Relaxed surfaces of Rb7Al6Si6 (Fmmm)

Miller indices refer to the conventional cell with roughly a = 5.9 Å, b = 17.7 Å, c = 28.8 Å. A slab's termination, or an adsorbate's site, needn't be the most stable one. Unless it was free, the lattice is the bulk crystal's, which may come from another functional.

A (001) slab (12 Al, 14 Rb and 12 Si atoms), relaxed in r2SCAN+rVV10:
38
Lattice="9.2931 0 0 3.7017 11.131 0 0 0 30.5005" pbc="T T F"
Rb 3.718 11.127 7.592
Rb 6.521 0.913 11.939
Rb 2.786 8.377 11.946
Rb 6.478 10.213 11.943
Rb 0.916 2.754 11.956
Rb 4.635 4.634 11.966
Rb 8.355 6.502 11.971
Si 3.719 1.851 13.738
Si 7.425 3.71 13.737
Si 1.852 5.572 13.731
Si 5.565 7.424 13.745
Si 9.281 9.277 13.746
Si 3.7 11.125 13.762
Al 4.648 0.001 15.247
Al 8.36 1.855 15.246
Al 2.783 3.71 15.233
Al 9.287 4.638 15.241
Al 6.496 5.564 15.245
Al 10.213 7.421 15.247
Al 1.858 0.928 15.255
Al 5.57 2.781 15.253
Al 3.707 6.493 15.254
Al 7.424 8.35 15.256
Al 4.633 9.276 15.259
Al 11.137 10.203 15.267
Si 0.927 2.789 16.738
Si 6.5 0.932 16.762
Si 4.639 4.636 16.754
Si 8.355 6.49 16.756
Si 2.775 8.342 16.77
Si 6.495 10.204 16.764
Rb 0.009 0.029 18.544
Rb 5.565 7.412 18.53
Rb 9.285 9.28 18.534
Rb 3.697 1.869 18.562
Rb 7.442 3.7 18.557
Rb 1.842 5.537 18.554
Rb 10.202 2.787 22.908

A (135) slab (24 Al, 28 Rb and 24 Si atoms), relaxed in r2SCAN+rVV10 with the first 19 atoms held:
76
Lattice="12.4564 0 0 -2.1002 17.9144 0 0 0 29.4899" pbc="T T F"
Al 0.005 4.747 13.899
Al 4.157 4.747 13.899
Al 8.309 4.747 13.899
Rb 0 8.626 14.11
Rb 4.159 8.636 14.125
Rb 8.298 8.644 14.114
Si 0.01 2.318 14.72
Si 4.161 2.319 14.719
Si 8.314 2.316 14.718
Rb 2.071 13.103 14.745
Si 2.081 5.972 14.771
Si 6.233 5.973 14.77
Si 10.385 5.975 14.772
Rb -0.016 17.569 15.365
Rb 4.142 17.579 15.38
Rb 8.301 17.561 15.376
Al 2.086 3.544 15.591
Al 6.238 3.544 15.591
Al 10.39 3.544 15.591
Si 0.011 7.381 7.959
Si 4.157 7.382 7.962
Si 8.305 7.378 7.956
Rb 2.082 4.659 8.415
Rb 6.232 4.662 8.413
Rb 10.388 4.652 8.414
Al 2.085 8.171 8.941
Al 6.232 8.172 8.938
Al 10.385 8.15 8.934
Rb 0 10.881 10.084
Rb 8.323 10.889 10.067
Rb 4.159 10.915 10.204
Al 0.006 7.195 10.537
Al 4.159 7.205 10.541
Al 8.308 7.193 10.534
Si 0.008 4.765 11.323
Si 4.159 4.77 11.321
Si 8.307 4.761 11.323
Si 2.081 8.492 11.442
Si 6.238 8.493 11.438
Si 10.382 8.478 11.432
Rb 10.629 14.963 11.912
Rb 2.084 2.133 11.993
Rb 6.232 2.13 11.999
Rb 10.392 2.126 11.995
Al 2.082 6.004 12.22
Al 6.235 6.005 12.22
Al 10.385 6.001 12.218
Rb 6.897 13.113 14.703
Al 0.01 2.291 17.273
Al 4.162 2.287 17.269
Al 8.317 2.286 17.269
Rb 0.007 6.16 17.496
Rb 4.162 6.158 17.491
Rb 8.314 6.165 17.496
Rb 10.601 11.265 17.517
Si 2.06 17.713 18.047
Si 6.224 17.712 18.05
Si 10.37 17.728 18.058
Si 2.09 3.528 18.168
Si 6.24 3.52 18.168
Si 10.388 3.527 18.168
Al 6.242 1.084 18.948
Al 2.089 1.097 18.954
Al 10.393 1.097 18.955
Rb 4.143 15.29 19.282
Rb -0.017 15.322 19.405
Rb 8.307 15.314 19.411
Al 4.167 0.118 20.549
Al 0.013 0.139 20.555
Al 8.316 0.117 20.551
Rb 0.011 3.637 21.077
Rb 4.167 3.627 21.077
Rb 8.316 3.629 21.075
Si 2.095 0.911 21.532
Si 6.241 0.905 21.526
Si 10.388 0.91 21.533

A (131) slab (18 Al, 21 Rb and 18 Si atoms), relaxed in r2SCAN+rVV10 with the first 19 atoms held:
57
Lattice="12.4564 0 0 2.0712 14.7473 0 0 0 27.1194" pbc="T T F"
Rb 2.071 4.269 12.07
Rb 6.23 4.251 12.074
Rb 10.369 4.253 12.061
Al 4.147 7.52 12.532
Al 8.299 7.52 12.532
Al 12.452 7.52 12.532
Si 2.071 9.011 12.744
Si 6.224 9.008 12.744
Si 10.375 9.008 12.743
Rb 0 0 13.56
Si 4.153 5.739 14.376
Si 8.304 5.739 14.375
Si 12.456 5.736 14.375
Al 2.076 7.228 14.587
Al 6.228 7.228 14.587
Al 10.381 7.228 14.588
Rb 8.298 10.496 15.045
Rb 12.456 10.478 15.05
Rb 4.159 10.494 15.059
Rb 4.149 10.905 6.315
Rb 10.379 5.491 7.639
Rb 2.068 5.437 7.671
Rb 6.225 5.459 7.652
Si 2.076 9.461 8.5
Si 6.219 9.467 8.51
Si 10.375 9.513 8.51
Al 4.148 8.211 8.698
Al 8.318 8.263 8.664
Al 12.433 8.263 8.667
Si 8.297 6.284 10.233
Si 12.453 6.287 10.236
Si 4.151 6.259 10.258
Al 2.071 7.782 10.507
Al 6.225 7.781 10.507
Al 10.375 7.809 10.493
Rb 8.302 11.15 10.784
Rb 12.454 11.156 10.777
Rb 4.146 11.108 10.88
Rb 10.382 3.639 16.239
Rb 2.073 3.592 16.342
Rb 6.225 3.598 16.335
Al 4.153 6.939 16.627
Al 8.303 6.966 16.613
Al 12.456 6.965 16.612
Si 2.075 8.46 16.884
Si 6.231 8.463 16.886
Si 10.377 8.488 16.862
Al 10.38 6.536 18.422
Al 2.094 6.484 18.453
Al 6.21 6.484 18.455
Si 4.153 5.235 18.61
Si 8.308 5.281 18.61
Si 12.451 5.287 18.619
Rb 12.459 9.31 19.449
Rb 4.149 9.256 19.48
Rb 8.302 9.288 19.467
Rb 10.379 3.843 20.805

A (133) slab (18 Al, 21 Rb and 18 Si atoms), relaxed in r2SCAN+rVV10 with the first 19 atoms held:
57
Lattice="12.4564 0 0 -6.2427 15.8734 0 0 0 26.63" pbc="T T F"
Si -0.019 8.59 11.771
Si 4.132 8.59 11.77
Si 8.285 8.588 11.769
Al -2.096 9.973 12.36
Al 2.057 9.973 12.36
Al 6.209 9.973 12.36
Rb -2.084 6.12 12.981
Rb 2.055 6.125 12.969
Rb 6.214 6.138 12.981
Rb 4.142 1.629 13.315
Rb -4.171 12.993 13.649
Rb 4.126 13.012 13.649
Rb -0.013 13.007 13.661
Al -0.014 9.159 14.27
Al 4.138 9.158 14.27
Al 8.29 9.159 14.27
Si -2.09 10.541 14.86
Si 2.061 10.542 14.859
Si 6.214 10.544 14.861
Si -0.027 10.348 7.92
Si 4.136 10.348 7.914
Si 8.29 10.342 7.917
Al -2.102 11.342 8.694
Al 2.053 11.325 8.687
Al 6.219 11.326 8.692
Rb -2.099 7.779 8.973
Rb 2.058 7.785 8.965
Rb 6.211 7.772 8.972
Rb 4.153 14.17 9.028
Rb -0.038 14.224 9.112
Rb -4.178 14.303 9.335
Al -4.171 10.775 10.471
Al -0.018 10.783 10.472
Al 4.131 10.777 10.467
Si 6.202 12.233 11.049
Si 2.06 12.255 11.039
Si -2.092 12.24 11.056
Rb 8.534 1.469 11.878
Rb -0.249 1.789 14.752
Si -0.017 6.877 15.591
Si 4.134 6.892 15.574
Si 8.297 6.899 15.581
Al 2.061 8.349 16.158
Al -2.089 8.355 16.163
Al 6.213 8.357 16.159
Rb 6.22 4.829 17.295
Rb 2.08 4.907 17.518
Rb 10.346 4.961 17.602
Rb -0.016 11.346 17.665
Rb -4.169 11.36 17.658
Rb 4.141 11.353 17.657
Al -0.011 7.807 17.943
Al 4.145 7.79 17.936
Al 8.28 7.805 17.938
Si -2.093 8.784 18.716
Si 2.07 8.784 18.71
Si 6.209 8.789 18.713

A (001) slab (6 Al, 7 Rb and 6 Si atoms), relaxed in r2SCAN+rVV10 with the first 12 atoms held:
19
Lattice="5.8652 0 0 -2.9326 8.8182 0 0 0 26.501" pbc="T T F"
Al 1.466 1.469 11.251
Al 4.399 1.469 11.251
Al -1.466 4.409 11.251
Al 1.466 4.409 11.251
Al -1.466 7.349 11.251
Al 1.466 7.349 11.251
Si 0 0 12.757
Si 2.933 2.94 12.754
Si 0 5.878 12.754
Rb 2.933 0 14.534
Rb 0 2.949 14.552
Rb 2.933 5.869 14.552
Rb 0 0 8.012
Rb 2.933 2.94 8.013
Rb 0 5.878 8.013
Si 2.933 0 9.741
Si 0 2.939 9.742
Si 2.933 5.879 9.742
Rb 0 0 18.977

A (011) slab (18 Al, 21 Rb and 18 Si atoms), relaxed in r2SCAN+rVV10:
57
Lattice="5.8652 0 0 0 17.0568 0 0 0 36.9874" pbc="T T F"
Rb 2.933 3.331 7.047
Rb 2.933 9.082 8.174
Si 0 3.956 8.607
Si 0 7.931 9.344
Al 1.366 5.815 9.356
Al 4.499 5.815 9.356
Rb 0 0.588 9.872
Rb 0 11.204 10.593
Si 2.933 5.623 11.289
Al 1.457 7.748 11.492
Al 4.409 7.748 11.492
Si 2.933 9.821 11.658
Rb 0 4.11 12.361
Rb 2.933 13.066 12.943
Si 0 7.445 13.562
Al 1.469 9.544 13.781
Al 4.396 9.544 13.781
Si 0 11.621 14.025
Rb 2.933 6.055 14.614
Rb 0 14.829 15.313
Si 2.933 9.247 15.872
Al 1.459 11.324 16.128
Al 4.406 11.324 16.128
Si 2.933 13.398 16.392
Rb 0 7.856 16.95
Rb 2.933 16.592 17.682
Si 0 11.019 18.23
Rb 2.933 4.559 18.494
Al 1.476 13.087 18.494
Al 4.389 13.087 18.494
Si 0 15.156 18.757
Rb 2.933 9.582 19.305
Rb 0 1.262 20.037
Si 2.933 12.776 20.595
Al 1.459 14.85 20.86
Al 4.406 14.85 20.86
Si 2.933 16.927 21.115
Rb 0 11.346 21.674
Rb 2.933 3.063 22.373
Si 0 14.553 22.963
Al 1.469 16.631 23.206
Al 4.396 16.631 23.206
Si 0 1.673 23.426
Rb 2.933 13.109 24.045
Rb 0 5.008 24.627
Si 2.933 16.353 25.329
Al 1.457 1.37 25.496
Al 4.409 1.37 25.496
Si 2.933 3.495 25.698
Rb 0 14.971 26.395
Rb 0 8.53 27.115
Si 0 1.187 27.643
Al 1.366 3.303 27.631
Al 4.499 3.303 27.631
Si 0 5.162 28.381
Rb 2.933 0.036 28.813
Rb 2.933 5.787 29.941

A (101) slab (24 Al, 28 Rb and 24 Si atoms), relaxed in r2SCAN+rVV10 with the first 26 atoms held:
76
Lattice="14.8921 0 0 0 17.6365 0 0 0 26.8085" pbc="T T F"
Al 6.869 1.469 11.967
Al 6.869 4.409 11.967
Al 6.869 7.349 11.967
Rb 14.315 8.818 11.967
Al 6.869 10.288 11.967
Al 6.869 13.227 11.967
Al 6.869 16.167 11.967
Rb 3.36 0 12.758
Rb 3.344 5.869 12.754
Rb 3.344 11.767 12.754
Si 5.106 2.94 13.108
Si 5.103 8.818 13.108
Si 5.106 14.696 13.108
Si 8.057 0 13.701
Si 8.054 5.878 13.7
Si 8.054 11.758 13.7
Rb 9.816 2.949 14.054
Rb 9.799 8.818 14.051
Rb 9.816 14.688 14.054
Rb 13.737 0 14.842
Al 6.291 1.469 14.842
Al 6.291 4.409 14.842
Al 6.291 7.349 14.842
Al 6.291 10.288 14.842
Al 6.291 13.227 14.842
Al 6.291 16.167 14.842
Rb 10.218 2.954 7.209
Rb 10.218 14.683 7.209
Rb 10.266 8.818 7.279
Si 8.834 0 7.708
Si 8.795 5.888 7.683
Si 8.795 11.749 7.683
Al 7.552 1.364 9.218
Al 7.537 4.532 9.215
Al 7.545 7.244 9.22
Al 7.545 10.393 9.22
Al 7.537 13.104 9.215
Al 7.552 16.273 9.218
Rb 4.108 8.818 9.538
Rb 4.107 2.95 9.585
Rb 4.107 14.686 9.585
Rb 14.45 0 9.821
Si 5.664 0 10.192
Si 5.656 5.888 10.214
Si 5.656 11.749 10.214
Si 8.659 2.949 10.807
Si 8.675 8.818 10.815
Si 8.659 14.688 10.807
Rb 10.471 5.856 11.033
Rb 10.471 11.78 11.033
Rb 10.373 0 11.093
Rb 2.786 8.818 15.716
Rb 2.689 2.962 15.775
Rb 2.689 14.674 15.775
Si 4.485 0 15.993
Si 4.501 5.869 16.001
Si 4.501 11.767 16.001
Si 7.504 2.93 16.595
Si 7.496 8.818 16.616
Si 7.504 14.706 16.595
Rb 13.601 8.818 16.987
Rb 9.052 5.868 17.224
Rb 9.052 11.768 17.224
Rb 9.051 0 17.27
Al 5.614 1.575 17.589
Al 5.623 4.286 17.593
Al 5.607 7.455 17.59
Al 5.607 10.182 17.59
Al 5.623 13.35 17.593
Al 5.614 16.062 17.589
Si 4.364 2.931 19.126
Si 4.325 8.818 19.1
Si 4.364 14.706 19.126
Rb 2.894 0 19.53
Rb 2.941 5.865 19.6
Rb 2.941 11.772 19.6
